Relaxed structures from a DFT study of AlCl3 adsorbed on bare C54-TiSi2(001)

They can include metastable forms and reference structures, such as a clean host or a free molecule. Learned potentials proposed many of the starting structures, and made any amorphous part.

A slab (64 Si and 32 Ti atoms), relaxed in vdW-DF2 with the first 48 atoms held:
96
Lattice="12.8861 0 0 -1.8106 12.8293 0 0 0 27.729" pbc="T T F"
Si 5.096 0.261 5.135
Ti 2.303 0.802 5.135
Si 12.396 1.342 5.135
Si 9.702 1.865 5.135
Ti 6.909 2.405 5.135
Si 4.116 2.946 5.135
Si 1.421 3.468 5.135
Ti 11.515 4.009 5.135
Si 8.722 4.55 5.135
Si 6.028 5.072 5.135
Ti 3.235 5.613 5.135
Si 0.442 6.154 5.135
Si 10.634 6.676 5.135
Ti 7.841 7.217 5.135
Si 5.048 7.757 5.135
Si 2.354 8.28 5.135
Ti -0.44 8.82 5.135
Si 9.654 9.361 5.135
Si 6.959 9.883 5.135
Ti 4.166 10.424 5.135
Si 1.373 10.964 5.135
Si -1.321 11.486 5.135
Ti 8.773 12.027 5.135
Si 5.979 12.568 5.135
Ti 0 0 7.319
Si 10.093 0.541 7.319
Si 7.399 1.063 7.319
Ti 4.606 1.604 7.319
Si 1.813 2.144 7.319
Si 12.005 2.666 7.319
Ti 9.212 3.207 7.319
Si 6.419 3.749 7.319
Si 3.725 4.27 7.319
Ti 0.931 4.811 7.319
Si 11.025 5.352 7.319
Si 8.331 5.873 7.319
Ti 5.538 6.415 7.319
Si 2.745 6.956 7.319
Si 0.05 7.478 7.319
Ti 10.144 8.019 7.319
Si 7.35 8.559 7.319
Si 4.656 9.081 7.319
Ti 1.864 9.622 7.319
Si -0.929 10.163 7.319
Si 9.262 10.685 7.319
Ti 6.469 11.226 7.319
Si 3.677 11.766 7.319
Si 0.982 12.288 7.319
Si 3.668 0.562 9.542
Si 1.078 1.039 9.547
Ti 11.099 1.62 9.522
Si 5.638 2.633 9.529
Ti 2.8 3.184 9.507
Si 0.044 3.755 9.478
Si 10.176 4.252 9.483
Si 4.633 5.401 9.533
Si 1.894 5.806 9.48
Ti -0.882 6.426 9.519
Si 9.142 6.997 9.546
Si 6.529 7.461 9.464
Ti 3.671 7.998 9.509
Si 0.9 8.576 9.472
Si 11.075 9.087 9.486
Si 5.555 10.161 9.538
Si 2.818 10.655 9.494
Si 10.064 11.786 9.52
Si 7.414 12.294 9.467
Si 8.238 2.152 9.578
Ti 7.408 4.787 9.61
Ti 8.321 9.62 9.582
Ti 0.029 11.227 9.553
Ti 4.634 12.817 9.653
Ti 1.358 7.167 11.549
Ti 9.059 0.784 11.62
Si 4.76 1.573 11.638
Ti 0.483 2.429 11.599
Si 10.742 3.132 11.646
Ti 5.144 4.124 11.638
Si 2.334 4.648 11.631
Si -0.286 4.948 11.625
Ti 9.807 5.622 11.603
Si 11.484 7.933 11.647
Ti 5.913 8.676 11.615
Ti 10.558 10.446 11.607
Si 11.741 0.168 11.741
Si 4.125 6.584 11.723
Si 2.985 9.357 11.651
Si 0.456 9.677 11.68
Ti 2.255 11.923 11.662
Si -0.479 12.779 11.766
Si 8.303 3.24 11.947
Si 8.997 8.058 11.924
Si 4.841 10.957 11.855
Si 7.316 5.299 12.322
Si 7.998 10.095 12.267
Si 6.614 0.305 12.557
